Relaxed point defects in AlZn2SiPSe4 (C222)

Each is one defect in a periodic cell, named by the atoms that it adds and removes. Nearby atoms may have rearranged, and its site needn't be the most stable one. Unless it was free, the lattice is the bulk crystal's, which may come from another functional.

One Al vacancy (Al7P8Se32Si8Zn16, charge -3), relaxed in r2SCAN:
71
Lattice="0 0 -11.0649 10.5962 0 -5.5324 2.649 -13.8174 0" pbc="T T T"
Se 12.087 -9.608 -15.221
Se 9.334 -1.582 -14.972
Al 7.966 -0.113 -13.86
Zn 10.59 -8.215 -13.848
Zn 7.954 -5.567 -13.843
Se 6.647 -12.378 -12.546
Se 11.952 -12.401 -12.516
Se 9.098 -9.63 -12.461
Se 9.486 -4.182 -12.475
Se 6.474 -1.451 -12.491
P 6.659 -6.896 -12.374
P 11.919 -6.914 -12.39
Se 4.172 -4.234 -12.445
Si 2.659 -8.207 -11.071
Si 7.976 -8.19 -11.065
Si 5.31 -5.638 -11.063
Si 10.605 -5.618 -11.065
Zn 7.936 -2.809 -11.084
Zn 2.602 -2.728 -11.149
Al 5.218 -0.003 -11.066
Zn 5.253 -11.074 -10.974
Zn 10.589 -11.018 -11.029
Se 6.834 -9.596 -9.686
P 3.979 -6.923 -9.749
P 9.288 -6.907 -9.743
Se 1.156 -4.205 -9.688
Se 6.443 -4.216 -9.66
Se 9.119 -12.379 -9.631
Se 12.126 -9.636 -9.65
Se 4.001 -1.437 -9.576
Se 9.308 -1.417 -9.611
Se 3.909 -12.241 -9.451
Al 5.275 -13.699 -8.327
Al 10.623 -13.703 -8.269
Zn 5.29 -8.251 -8.307
Zn 10.611 -8.222 -8.289
Zn 2.648 -5.605 -8.317
Zn 7.946 -5.617 -8.276
Se 11.997 -12.252 -7.144
Se 6.772 -12.365 -6.964
Se 1.29 -1.417 -6.988
Se 6.594 -1.44 -7.024
Se 3.759 -9.642 -6.939
Se 9.077 -9.586 -6.91
Se 4.148 -4.195 -6.934
Se 9.432 -4.199 -6.918
P 6.592 -6.924 -6.844
Zn 10.653 -11.078 -5.626
Zn 5.313 -11.004 -5.554
Al 8.03 -13.812 -5.539
Si 2.642 -8.198 -5.532
Si 7.935 -8.182 -5.529
Si 5.268 -5.631 -5.534
Si 10.589 -5.607 -5.538
Zn 2.658 -2.791 -5.502
Al -0.001 0 -5.535
Zn 7.988 -2.724 -5.443
P 3.957 -6.913 -4.209
P 9.266 -6.896 -4.22
Se 6.412 -4.225 -4.157
Se 3.944 -12.406 -4.083
Se 9.247 -12.377 -4.052
Se 6.799 -9.604 -4.125
Se 1.12 -4.182 -4.119
Se 4.132 -1.438 -4.107
Zn 2.634 -5.593 -2.757
Zn 5.301 -8.198 -2.738
Al 2.63 -0.114 -2.739
Se 1.264 -1.595 -1.637
Se 3.81 -9.619 -1.388
P 1.324 -6.91 -1.302

One Al vacancy (Al7P8Se32Si8Zn16, charge -2, atomic moments summing to 0.6 μB), relaxed in r2SCAN:
71
Lattice="0 0 -11.0649 10.5962 0 -5.5324 2.649 -13.8174 0" pbc="T T T"
Se 9.382 -1.155 -15.414
Se 12.09 -9.613 -15.21
Al 7.97 -0.007 -13.899
Zn 10.598 -8.211 -13.842
Zn 7.94 -5.61 -13.834
Se 6.671 -12.387 -12.523
Se 11.978 -12.379 -12.518
Se 9.09 -9.624 -12.466
Se 9.462 -4.194 -12.483
Se 6.564 -1.446 -12.546
P 6.634 -6.919 -12.372
Se 4.19 -4.223 -12.45
Zn 2.62 -2.746 -11.15
Zn 10.604 -10.981 -11.056
Si 2.648 -8.209 -11.071
Si 7.97 -8.19 -11.059
Si 5.305 -5.64 -11.061
Si 10.606 -5.614 -11.074
Zn 7.931 -2.846 -11.067
Al 5.29 0 -11.069
Zn 5.269 -11.062 -10.972
P 3.968 -6.922 -9.751
P 9.286 -6.896 -9.752
Se 6.841 -9.6 -9.674
Se 1.131 -4.174 -9.674
Se 9.212 -12.378 -9.592
Se 12.115 -9.619 -9.647
Se 6.425 -4.212 -9.648
Se 4.029 -1.427 -9.605
Se 9.318 -1.447 -9.614
Se 3.927 -12.206 -9.431
Al 5.283 -13.699 -8.349
Zn 5.292 -8.241 -8.31
Zn 10.602 -8.204 -8.292
Zn 2.637 -5.599 -8.32
Zn 7.946 -5.611 -8.282
Al 10.613 -13.811 -8.236
Se 6.742 -12.365 -6.953
Se 6.514 -1.49 -7.027
Se 1.253 -1.418 -7.032
Se 3.754 -9.628 -6.938
Se 9.092 -9.618 -6.928
Se 4.155 -4.207 -6.934
Se 9.446 -4.202 -6.924
P 1.329 -6.912 -6.85
P 6.609 -6.927 -6.846
Se 12.02 -12.656 -6.73
Zn 10.632 -11.053 -5.587
Zn 5.277 -11.003 -5.54
Si 2.657 -8.188 -5.522
Si 7.943 -8.201 -5.528
Si 5.297 -5.621 -5.529
Si 10.594 -5.605 -5.528
Zn 2.632 -2.806 -5.534
Zn 7.98 -2.761 -5.48
Al 0.003 -0.005 -5.532
Al 5.34 0.001 -5.534
P 3.97 -6.894 -4.2
P 9.268 -6.907 -4.222
Se 6.791 -9.613 -4.128
Se 1.112 -4.179 -4.129
Se 6.44 -4.197 -4.134
Se 4.092 -1.448 -4.115
Se 3.9 -12.402 -4.042
Se 9.164 -12.329 -4.042
Zn 2.638 -5.573 -2.754
Zn 5.276 -8.22 -2.737
Al 2.631 -0.112 -2.72
Se 1.279 -1.615 -1.638
Se 3.779 -9.648 -1.386
P 1.324 -6.901 -1.307

One Si vacancy (Al8P8Se32Si7Zn16, charge -4), relaxed in r2SCAN:
71
Lattice="0 0 -11.0649 10.5962 0 -5.5324 2.649 -13.8174 0" pbc="T T T"
Se 9.333 -1.417 -15.156
Se 12.06 -9.807 -15.011
Zn 10.67 -8.279 -13.945
Al 10.592 -13.778 -13.847
Zn 7.94 -5.67 -13.833
Se 6.742 -12.414 -12.495
Se 11.998 -12.376 -12.497
Se 9.046 -9.561 -12.469
Se 4.187 -4.206 -12.45
Se 9.489 -4.217 -12.504
Se 6.607 -1.474 -12.532
P 6.588 -6.89 -12.349
Zn 5.292 -10.784 -11.175
Al 2.649 -13.757 -11.07
Zn 10.596 -10.856 -11.099
Si 7.914 -8.17 -11.054
Si 10.608 -5.648 -11.083
Zn 2.645 -2.932 -11.064
Zn 7.997 -2.908 -11.065
Al 5.323 -0.046 -11.073
Si 5.232 -5.677 -10.946
P 3.907 -7.02 -9.889
P 9.251 -6.883 -9.758
Se 12.088 -9.569 -9.656
Se 1.1 -4.207 -9.687
Se 6.461 -4.141 -9.663
Se 9.229 -12.391 -9.636
Se 3.949 -12.346 -9.632
Se 6.827 -9.604 -9.633
Se 4.046 -1.467 -9.601
Se 9.356 -1.456 -9.59
Zn 5.281 -8.058 -8.385
Zn 2.716 -5.7 -8.433
Al 5.292 -13.808 -8.328
Al 10.605 -13.812 -8.28
Zn 7.94 -5.552 -8.3
Zn 10.615 -8.06 -8.221
Se 6.662 -12.371 -6.975
Se 11.943 -12.347 -6.976
Se 9.065 -9.604 -6.973
Se 1.264 -1.469 -7.018
Se 6.53 -1.455 -6.996
Se 3.805 -9.568 -6.945
P 1.332 -6.911 -6.875
Se 4.158 -4.214 -6.942
Se 9.432 -4.139 -6.944
P 6.634 -6.88 -6.837
Si 10.651 -5.676 -5.655
Si 7.982 -8.168 -5.551
Zn 5.296 -10.852 -5.507
Si 2.653 -8.167 -5.532
Si 5.28 -5.632 -5.518
Zn 2.63 -2.918 -5.539
Zn 7.927 -2.885 -5.528
Al 0.012 -0.022 -5.537
Al 5.266 -0.018 -5.529
Zn 10.61 -10.777 -5.443
P 3.968 -6.901 -4.189
P 9.298 -6.887 -4.249
Se 3.908 -12.379 -4.101
Se 9.162 -12.403 -4.107
Se 6.856 -9.565 -4.14
Se 1.122 -4.219 -4.131
Se 6.415 -4.201 -4.102
Se 4.002 -1.465 -4.074
Al 5.304 -13.787 -2.748
Zn 5.237 -8.283 -2.673
Zn 2.566 -5.695 -2.639
Se 3.843 -9.807 -1.6
Se 1.264 -1.422 -1.437
P 1.383 -7.016 -1.179

One Si vacancy (Al8P8Se32Si7Zn16, charge -3, atomic moments summing to 0.6 μB), loosely relaxed in r2SCAN:
71
Lattice="0 0 -11.0649 10.5962 0 -5.5324 2.649 -13.8174 0" pbc="T T T"
Se 12.057 -9.482 -15.336
Se 9.343 -1.427 -15.15
Zn 10.622 -8.274 -13.891
Al 10.589 -13.807 -13.843
Zn 7.93 -5.647 -13.811
Se 6.745 -12.426 -12.508
Se 11.98 -12.357 -12.526
Se 9.056 -9.6 -12.459
Se 9.505 -4.218 -12.476
Se 6.595 -1.482 -12.532
Se 4.193 -4.215 -12.443
P 6.6 -6.886 -12.343
Zn 5.304 -10.831 -11.201
Zn 10.591 -10.892 -11.057
Si 7.92 -8.178 -11.054
Si 10.622 -5.658 -11.063
Zn 2.649 -2.927 -11.063
Zn 8.015 -2.887 -11.061
Al 5.319 -0.05 -11.068
Si 5.273 -5.652 -10.937
P 3.93 -6.953 -9.87
Se 12.103 -9.587 -9.652
P 9.265 -6.907 -9.749
Se 1.103 -4.208 -9.673
Se 6.496 -4.124 -9.652
Se 9.211 -12.397 -9.614
Se 3.928 -12.338 -9.633
Se 6.822 -9.609 -9.646
Se 4.038 -1.463 -9.594
Se 9.381 -1.43 -9.6
Zn 5.265 -8.076 -8.395
Zn 2.726 -5.664 -8.404
Al 5.28 -13.801 -8.327
Al 10.611 -13.815 -8.283
Zn 7.934 -5.591 -8.3
Zn 10.601 -8.126 -8.226
Se 6.668 -12.372 -6.984
Se 11.956 -12.348 -6.979
Se 3.768 -9.577 -6.972
Se 9.045 -9.62 -6.964
Se 1.254 -1.459 -7.01
Se 6.538 -1.455 -7.002
P 1.334 -6.908 -6.878
Se 4.167 -4.193 -6.92
Se 9.439 -4.175 -6.936
P 6.618 -6.903 -6.843
P 11.929 -7.016 -6.718
Al 2.667 -13.807 -5.551
Si 10.613 -5.675 -5.588
Zn 5.283 -10.862 -5.535
Si 2.647 -8.169 -5.535
Si 7.964 -8.172 -5.543
Si 5.278 -5.64 -5.52
Zn 2.634 -2.898 -5.521
Zn 7.935 -2.886 -5.528
Al 5.277 -0.014 -5.539
Zn 10.579 -10.852 -5.449
P 3.984 -6.929 -4.19
P 9.261 -6.89 -4.212
Se 3.903 -12.362 -4.096
Se 9.169 -12.398 -4.085
Se 6.837 -9.584 -4.149
Se 1.148 -4.244 -4.105
Se 6.416 -4.202 -4.113
Se 4.023 -1.452 -4.07
Al 5.298 -13.792 -2.76
Zn 5.257 -8.294 -2.671
Zn 2.631 -5.729 -2.624
Se 3.837 -9.787 -1.578
Se 1.262 -1.433 -1.45
Al 2.654 -13.771 -0.009

One interstitial Se atom (Al8P8Se33Si8Zn16, charge -2), relaxed in r2SCAN:
73
Lattice="0 0 -11.0649 10.5962 0 -5.5324 2.649 -13.8174 0" pbc="T T T"
Se 12.157 -9.594 -15.171
Se 9.387 -1.582 -14.934
Zn 10.661 -8.194 -13.812
Zn 7.977 -5.532 -13.822
Al 7.916 -0.038 -13.808
Se 6.516 -1.647 -12.684
Se 6.534 -12.485 -12.624
Se 11.84 -12.322 -12.501
Se 9.109 -9.612 -12.492
Se 4.192 -4.249 -12.52
P 6.658 -6.889 -12.401
Se 9.484 -4.17 -12.415
Al 4.947 -0.42 -11.324
Zn 2.547 -3.047 -11.169
Al 13.136 -13.75 -11.07
Si 2.68 -8.186 -11.058
Si 7.988 -8.192 -11.099
Si 5.345 -5.622 -11.084
Si 10.65 -5.622 -11.077
Zn 10.114 -11.292 -10.989
Zn 5.336 -10.992 -11.045
Zn 7.94 -2.779 -11.034
Al 0.153 -0.177 -10.783
Se 8.588 -12.844 -9.858
P 9.364 -6.972 -9.785
P 4.022 -6.878 -9.769
Se 6.894 -9.614 -9.675
Se 1.078 -4.244 -9.68
Se 6.482 -4.225 -9.659
Se 3.865 -1.739 -9.614
Se 9.218 -1.296 -9.575
Se 4.045 -12.409 -9.468
Se 10.832 -11.151 -8.751
Zn 10.719 -8.353 -8.389
Zn 8.045 -5.656 -8.353
Zn 2.725 -5.515 -8.356
Al 10.489 -13.461 -8.328
Zn 5.422 -8.148 -8.35
Al 2.77 -0.068 -8.234
Se 3.898 -9.52 -7.052
Se 9.489 -4.215 -6.957
Se 4.229 -4.088 -6.973
Se 6.599 -1.322 -6.975
Se 6.725 -12.369 -6.908
P 11.919 -6.954 -6.853
P 1.399 -6.791 -6.936
Se 1.251 -1.403 -6.921
Se 9.066 -9.537 -6.815
P 6.688 -6.841 -6.845
Se 12.155 -12.614 -6.575
Si 2.89 -7.935 -5.696
Si 5.44 -5.46 -5.569
Zn 8.04 -2.719 -5.574
Zn 10.664 -10.994 -5.527
Zn 5.244 -10.919 -5.536
Si 10.572 -5.677 -5.548
Zn 2.642 -2.876 -5.536
Al 5.304 -0.001 -5.46
Si 7.906 -8.149 -5.447
P 4.139 -6.723 -4.313
Se 1.968 -9.238 -4.232
P 9.268 -6.895 -4.16
Se 6.547 -4.058 -4.16
Se 3.769 -12.297 -4.093
Se 6.745 -9.603 -4.085
Se 1.143 -4.203 -4.105
Se 3.959 -1.444 -4.05
Se 9.194 -12.37 -4.015
Zn 5.261 -8.147 -2.791
Zn 2.661 -5.676 -2.804
Al 2.445 -0.013 -2.846
Se 3.824 -9.613 -1.375
Se 1.195 -1.534 -1.448

One interstitial Se atom (Al8P8Se33Si8Zn16, charge -1, atomic moments summing to 0.6 μB), relaxed in r2SCAN:
73
Lattice="0 0 -11.0649 10.5962 0 -5.5324 2.649 -13.8174 0" pbc="T T T"
Se 12.154 -9.604 -15.146
Se 9.373 -1.568 -15.036
Al 7.904 -0.08 -13.874
Zn 10.645 -8.195 -13.824
Zn 7.979 -5.536 -13.816
Se 6.526 -1.635 -12.654
Se 6.566 -12.486 -12.592
Se 11.867 -12.379 -12.604
Se 9.029 -9.584 -12.553
Se 4.177 -4.227 -12.485
P 6.656 -6.869 -12.374
Se 9.497 -4.179 -12.415
Zn 10.052 -11.376 -11.279
Al 5.019 -0.372 -11.271
Al 13.166 -13.769 -11.112
Si 7.965 -8.192 -11.076
Si 5.325 -5.614 -11.055
Si 10.642 -5.625 -11.054
Zn 2.529 -2.99 -11.137
Zn 5.38 -11.03 -10.969
Si 2.688 -8.179 -11.019
Zn 7.937 -2.83 -11.034
Al 0.083 -0.115 -10.886
Se 8.638 -12.738 -9.785
P 9.344 -6.963 -9.771
P 4.008 -6.872 -9.725
Se 6.905 -9.615 -9.624
Se 1.08 -4.218 -9.63
Se 6.471 -4.222 -9.631
Se 3.899 -1.697 -9.61
Se 9.244 -1.305 -9.617
Se 3.987 -12.42 -9.492
Se 10.943 -11.053 -9.143
Al 10.582 -13.455 -8.392
Zn 5.372 -8.179 -8.315
Zn 10.646 -8.244 -8.289
Zn 8.02 -5.659 -8.323
Zn 2.697 -5.537 -8.303
Al 2.718 -0.078 -8.254
Se 3.825 -9.569 -7.001
Se 9.499 -4.23 -6.952
Se 4.226 -4.11 -6.964
Se 1.238 -1.448 -6.957
Se 6.63 -1.312 -7.029
Se 6.696 -12.381 -6.947
P 1.372 -6.852 -6.881
Se 9.098 -9.585 -6.841
P 6.676 -6.882 -6.837
Se 12.103 -12.475 -6.685
Si 2.845 -8.004 -5.632
Si 5.425 -5.491 -5.56
Zn 8.001 -2.767 -5.611
Zn 5.252 -10.952 -5.546
Zn 10.629 -10.973 -5.459
Si 7.928 -8.185 -5.467
Si 10.588 -5.652 -5.507
Zn 2.642 -2.882 -5.534
Al 5.307 -0.014 -5.518
P 4.126 -6.762 -4.282
P 9.264 -6.902 -4.17
Se 3.793 -12.323 -4.11
Se 6.748 -9.622 -4.113
Se 1.142 -4.203 -4.098
Se 6.527 -4.082 -4.149
Se 3.988 -1.449 -4.075
Se 9.163 -12.387 -4.029
Se 2.117 -9.133 -3.872
Al 2.492 -0.019 -2.851
Zn 5.302 -8.153 -2.76
Zn 2.673 -5.653 -2.788
Se 1.183 -1.503 -1.474
Se 3.907 -9.609 -1.269
P 1.343 -6.914 -1.275

One interstitial P atom (Al8P9Se32Si8Zn16, charge +1), loosely relaxed in r2SCAN:
73
Lattice="0 0 -11.0649 10.5962 0 -5.5324 2.649 -13.8174 0" pbc="T T T"
Se 12.097 -9.635 -15.195
Se 9.37 -1.393 -15.146
Zn 10.597 -8.218 -13.875
Zn 7.943 -5.538 -13.872
Al 7.935 -0.006 -13.801
Se 8.895 -9.637 -12.782
Se 6.666 -12.424 -12.514
Se 11.893 -12.282 -12.467
P 6.556 -6.837 -12.49
Se 4.139 -4.202 -12.491
Se 9.487 -4.206 -12.493
Se 6.558 -1.518 -12.534
Si 7.86 -8.209 -11.316
Zn 10.163 -11.029 -11.221
Si 10.708 -5.637 -11.2
Al 13.192 -13.772 -11.055
Si 5.298 -5.61 -11.094
Zn 2.582 -2.858 -11.113
Zn 7.977 -2.864 -11.053
Al 5.226 -0.122 -11.081
Zn 5.346 -10.989 -11.018
Si 2.681 -8.203 -11.016
P 9.415 -7.12 -10.009
P 4.016 -6.887 -9.758
Se 6.911 -9.566 -9.735
P 10.455 -9.114 -9.717
Se 6.582 -4.347 -9.659
Se 9.053 -12.465 -9.608
Se 3.898 -12.356 -9.586
Se 1.098 -4.162 -9.647
Se 3.989 -1.547 -9.599
Se 9.333 -1.433 -9.595
Zn 5.412 -8.159 -8.363
Zn 2.7 -5.531 -8.372
Al 10.564 -13.806 -8.313
Zn 8.141 -5.803 -8.314
Al 2.612 -0.05 -8.309
Zn 10.418 -8.391 -7.539
Se 3.876 -9.593 -7.102
Se 6.651 -12.431 -6.985
Se 11.939 -12.3 -7.026
P 1.404 -6.91 -6.986
Se 9.53 -4.234 -6.995
Se 4.195 -4.105 -7.011
Se 6.557 -1.457 -7.008
Se 1.181 -1.435 -6.978
P 6.682 -6.89 -6.835
Se 8.78 -9.778 -6.659
Si 2.916 -8.022 -5.753
Al 13.225 -13.753 -5.56
Zn 5.238 -10.981 -5.594
Si 5.414 -5.459 -5.607
Zn 2.636 -2.842 -5.566
Zn 8.04 -2.803 -5.593
Si 10.587 -5.607 -5.498
Al 5.272 -0.051 -5.525
Zn 10.555 -11.044 -5.443
Si 7.803 -8.194 -5.368
P 4.092 -6.734 -4.353
P 9.245 -6.898 -4.197
Se 1.117 -4.235 -4.177
Se 6.512 -4.066 -4.167
Se 3.845 -12.323 -4.072
Se 6.584 -9.622 -4.064
Se 4.001 -1.472 -4.054
Se 9.135 -12.421 -4.022
Se 2.059 -9.162 -3.997
Al 5.244 -13.807 -2.797
Zn 5.171 -8.139 -2.787
Zn 2.644 -5.637 -2.841
Se 1.193 -1.424 -1.483
Se 3.83 -9.617 -1.327
P 1.349 -6.892 -1.25

One interstitial P atom (Al8P9Se32Si8Zn16, charge +3), loosely relaxed in r2SCAN:
73
Lattice="0 0 -11.0649 10.5962 0 -5.5324 2.649 -13.8174 0" pbc="T T T"
Se 9.283 -1.429 -15.277
Se 12.148 -9.69 -15.184
Zn 10.686 -2.891 -13.964
Zn 10.636 -8.244 -13.946
Zn 7.884 -5.717 -13.884
Al 10.576 -13.811 -13.812
Se 6.729 -12.384 -12.588
Se 12.029 -12.391 -12.571
Se 6.554 -1.506 -12.581
Se 9.179 -9.615 -12.524
Se 4.236 -4.239 -12.499
Se 9.357 -4.273 -12.433
P 6.615 -6.956 -12.341
Zn 5.365 -10.974 -11.104
Zn 10.635 -10.981 -11.073
Si 8.017 -8.233 -11.106
Si 10.686 -5.635 -11.075
Zn 2.716 -2.834 -11.147
Al 5.323 -0.011 -11.122
Al 13.215 -13.797 -11.049
Si 2.607 -8.23 -11.045
Si 5.337 -5.602 -11.037
Zn 7.883 -2.782 -11.007
P 9.372 -6.955 -9.809
Se 6.955 -9.714 -9.71
P 4.063 -7.024 -9.695
Se 1.376 -4.402 -9.746
Se 3.935 -12.383 -9.648
Se 9.239 -12.418 -9.648
Se 12.176 -9.705 -9.643
Se 6.477 -4.23 -9.613
Se 4.099 -1.486 -9.649
Se 9.393 -1.5 -9.614
Al 5.408 -13.783 -8.406
Zn 5.459 -8.416 -8.293
Zn 10.661 -8.278 -8.314
Zn 8.044 -5.664 -8.342
Al 7.965 -0.045 -8.329
P 3.427 -6.405 -7.587
Se 6.542 -1.525 -7.054
Se 6.759 -12.388 -7.029
Se 12.011 -12.392 -7.043
Se 3.831 -9.747 -6.96
Se 9.121 -9.665 -6.971
Se 4.151 -4.306 -7.022
Se 9.519 -4.2 -6.995
Se 1.377 -1.411 -6.977
P 1.407 -6.993 -6.873
P 6.719 -6.989 -6.901
Zn 10.622 -10.995 -5.567
Si 5.385 -5.742 -5.563
Si 10.584 -5.645 -5.588
Zn 7.905 -2.975 -5.644
Al 5.337 -0.047 -5.58
Zn 5.376 -11.014 -5.531
Si 2.741 -8.325 -5.517
Si 8.007 -8.258 -5.55
Zn 2.68 -2.898 -5.492
P 4.018 -6.96 -4.246
P 9.292 -6.921 -4.247
Se 6.437 -4.249 -4.166
Se 3.949 -12.409 -4.095
Se 9.224 -12.41 -4.116
Se 6.866 -9.652 -4.123
Se 1.18 -4.227 -4.133
Se 4.108 -1.518 -4.108
Zn 5.336 -8.257 -2.772
Zn 2.719 -5.676 -2.759
Al 2.7 -0.044 -2.812
Se 1.283 -1.506 -1.529
Se 3.805 -9.601 -1.363
P 1.342 -6.935 -1.323
Al 2.75 -13.799 -0.111

One interstitial P atom (Al8P9Se32Si8Zn16, charge -1), loosely relaxed in r2SCAN:
73
Lattice="0 0 -11.0649 10.5962 0 -5.5324 2.649 -13.8174 0" pbc="T T T"
Se 12.233 -9.575 -15.147
Se 9.282 -1.551 -15.109
Zn 10.681 -8.149 -13.85
Zn 7.994 -5.511 -13.851
Al 7.974 -0.022 -13.784
Se 6.658 -12.367 -12.578
Se 9.134 -9.551 -12.572
Se 11.99 -12.353 -12.49
Se 9.509 -4.088 -12.492
Se 6.545 -1.427 -12.473
P 6.678 -6.832 -12.442
Se 4.2 -4.164 -12.45
Zn 4.994 -11.159 -11.273
Si 8.121 -8.011 -11.167
Al 7.924 -13.759 -11.053
Zn 10.552 -10.874 -11.086
Si 2.682 -8.158 -11.085
Si 5.356 -5.609 -11.084
Si 10.721 -5.47 -11.097
Zn 2.678 -2.838 -11.045
Zn 7.959 -2.848 -11.038
P 4.059 -6.919 -9.785
P 9.42 -6.712 -9.835
Se 3.71 -12.542 -9.639
Se 9.164 -12.297 -9.604
Se 12.05 -9.576 -9.645
Se 1.191 -4.201 -9.64
Se 6.446 -4.194 -9.648
Se 4.042 -1.392 -9.586
Se 9.318 -1.408 -9.572
Se 6.039 -10.457 -9.293
P 7.659 -8.919 -9.301
Zn 5.406 -8.217 -8.37
Al 5.282 -13.769 -8.278
Al 10.544 -13.767 -8.302
Zn 10.545 -8.149 -8.329
Zn 2.759 -5.614 -8.32
Zn 7.978 -5.635 -8.323
Se 11.97 -12.395 -6.955
Se 1.278 -1.433 -6.957
Se 6.548 -1.441 -6.983
Se 3.778 -9.531 -6.86
Se 4.246 -4.189 -6.949
Se 9.487 -4.191 -6.948
Se 6.696 -12.432 -6.84
Se 9.199 -9.605 -6.762
P 6.641 -6.895 -6.807
P 1.39 -6.836 -6.849
Zn 7.921 -2.911 -5.56
Zn 2.742 -2.833 -5.553
Al 10.495 -0.16 -5.564
Al 2.648 -13.802 -5.51
Zn 5.28 -10.905 -5.497
Si 7.971 -8.161 -5.474
Si 2.632 -8.147 -5.48
Si 5.319 -5.619 -5.492
Si 10.621 -5.592 -5.526
Zn 10.677 -10.959 -5.391
Al 5.327 -0.043 -5.44
P 3.957 -6.858 -4.174
P 9.309 -6.853 -4.194
Se 6.816 -9.592 -4.086
Se 6.414 -4.15 -4.102
Se 1.217 -4.074 -4.121
Se 3.89 -12.366 -4.038
Se 9.235 -12.388 -3.999
Se 4.083 -1.497 -3.999
Zn 5.328 -8.148 -2.771
Al 2.635 -0.033 -2.78
Zn 2.653 -5.545 -2.731
Se 3.729 -9.56 -1.509
Se 1.251 -1.517 -1.491
P 1.326 -6.879 -1.31

One interstitial P atom (Al8P9Se32Si8Zn16, charge -3), relaxed in r2SCAN:
73
Lattice="0 0 -11.0649 10.5962 0 -5.5324 2.649 -13.8174 0" pbc="T T T"
Se 12.167 -9.562 -15.17
Se 9.343 -1.574 -14.996
Zn 10.707 -8.079 -13.823
Zn 8.043 -5.489 -13.784
Al 7.915 -0.037 -13.827
Se 6.59 -12.442 -12.591
Se 11.889 -12.322 -12.6
Se 6.536 -1.565 -12.597
Se 9.054 -9.479 -12.528
Se 4.178 -4.201 -12.541
P 6.64 -6.853 -12.435
Se 9.58 -4.329 -12.356
Zn 2.598 -2.922 -11.191
Al 5.112 -0.228 -11.193
Al 13.183 -13.715 -11.117
Zn 5.229 -10.971 -11.134
Zn 10.268 -11.044 -11.094
Si 2.651 -8.128 -11.073
Si 5.347 -5.578 -11.129
Zn 8.066 -2.907 -11.14
Si 7.899 -8.125 -11.048
Si 10.89 -6.136 -10.872
Al 0.09 -0.154 -10.846
P 11.543 -8.209 -10.217
Se 8.754 -12.534 -9.795
P 4.036 -6.84 -9.812
Se 6.736 -9.61 -9.726
Se 1.076 -4.09 -9.721
Se 6.398 -4.105 -9.715
Se 9.273 -1.274 -9.656
P 9.069 -6.88 -9.634
Se 3.933 -1.608 -9.618
Se 3.993 -12.4 -9.52
Se 11.508 -11.003 -9.117
Al 10.733 -13.249 -8.524
Zn 2.813 -5.336 -8.51
Zn 5.296 -8.183 -8.317
Zn 7.82 -5.52 -8.287
Al 2.725 -0.034 -8.251
Zn 10.539 -8.243 -8.174
P 1.576 -6.661 -7.148
Se 6.696 -1.216 -7.087
Se 6.73 -12.367 -6.954
Se 9.441 -4.169 -6.979
Se 1.252 -1.41 -6.962
Se 3.829 -9.609 -6.943
Se 4.291 -4.057 -6.946
Se 9.062 -9.645 -6.846
P 6.61 -6.888 -6.829
P 11.905 -6.86 -6.816
Se 12.128 -12.498 -6.601
Si 2.805 -7.925 -5.73
Zn 7.959 -2.705 -5.629
Zn 10.649 -10.968 -5.453
Zn 5.336 -10.92 -5.537
Si 7.939 -8.164 -5.494
Si 10.566 -5.581 -5.545
Si 5.389 -5.517 -5.523
Zn 2.606 -2.927 -5.535
Al 5.349 -0.02 -5.544
P 4.079 -6.776 -4.272
P 9.269 -6.863 -4.214
Se 6.539 -4.098 -4.162
Se 3.92 -12.337 -4.119
Se 6.796 -9.587 -4.092
Se 1.121 -4.266 -4.139
Se 4.027 -1.474 -4.11
Se 9.169 -12.378 -4.026
Al 2.581 -0.032 -2.855
Zn 5.285 -8.14 -2.788
Zn 2.635 -5.618 -2.814
Se 3.719 -9.558 -1.479
Se 1.208 -1.479 -1.498

One interstitial P atom (Al8P9Se32Si8Zn16, charge +2, atomic moments summing to 0.5 μB), loosely relaxed in r2SCAN:
73
Lattice="0 0 -11.0649 10.5962 0 -5.5324 2.649 -13.8174 0" pbc="T T T"
Se 9.288 -1.444 -15.256
Se 12.182 -9.665 -15.221
Zn 10.689 -8.218 -13.927
Zn 7.932 -5.733 -13.908
Zn 10.694 -2.929 -13.947
Al 10.582 -13.816 -13.802
Se 6.746 -12.379 -12.562
Se 12.037 -12.399 -12.563
Se 6.562 -1.502 -12.557
Se 9.198 -9.622 -12.532
Se 4.237 -4.236 -12.525
P 6.652 -6.979 -12.405
Se 9.356 -4.277 -12.418
Zn 5.353 -10.959 -11.114
Zn 10.641 -10.978 -11.073
Si 2.677 -8.257 -11.139
Si 8.014 -8.243 -11.122
Si 5.328 -5.677 -11.107
Zn 2.721 -2.87 -11.144
Al 5.329 -0.013 -11.098
Al 13.218 -13.81 -11.042
Si 10.665 -5.656 -11.044
Zn 7.87 -2.81 -10.981
P 4.066 -7.058 -9.844
P 9.324 -6.953 -9.79
Se 1.374 -4.427 -9.76
Se 6.929 -9.699 -9.717
Se 3.946 -12.393 -9.633
Se 9.242 -12.41 -9.634
Se 12.172 -9.713 -9.646
Se 6.423 -4.273 -9.647
Se 4.098 -1.497 -9.64
Se 9.388 -1.503 -9.602
Al 5.406 -13.802 -8.386
Zn 5.386 -8.339 -8.33
Zn 10.647 -8.282 -8.346
Zn 7.99 -5.666 -8.33
Al 7.967 -0.043 -8.318
P 3.318 -6.186 -7.651
Se 6.75 -12.393 -7.016
Se 12.018 -12.41 -7.026
Se 3.818 -9.712 -6.964
Se 9.125 -9.678 -6.981
Se 9.507 -4.218 -7.003
Se 6.56 -1.51 -7.028
Se 1.38 -1.437 -6.952
P 6.675 -6.982 -6.89
Se 4.222 -4.149 -6.857
P 1.401 -6.965 -6.811
Zn 10.646 -10.977 -5.556
Si 8.004 -8.252 -5.576
Si 5.345 -5.721 -5.553
Si 10.603 -5.67 -5.615
Zn 7.907 -3.005 -5.629
Al 5.337 -0.039 -5.559
Zn 5.357 -10.981 -5.545
Si 2.726 -8.295 -5.515
Zn 2.695 -2.89 -5.407
P 9.322 -6.944 -4.269
P 4.02 -6.969 -4.232
Se 3.949 -12.409 -4.098
Se 9.242 -12.405 -4.108
Se 6.883 -9.66 -4.146
Se 6.471 -4.268 -4.133
Se 1.153 -4.229 -4.106
Se 4.116 -1.48 -4.054
Zn 5.337 -8.289 -2.787
Zn 2.716 -5.671 -2.772
Al 2.701 -0.016 -2.783
Se 3.801 -9.702 -1.472
Se 1.292 -1.498 -1.511
P 1.351 -6.959 -1.369
Al 2.751 -13.81 -0.084
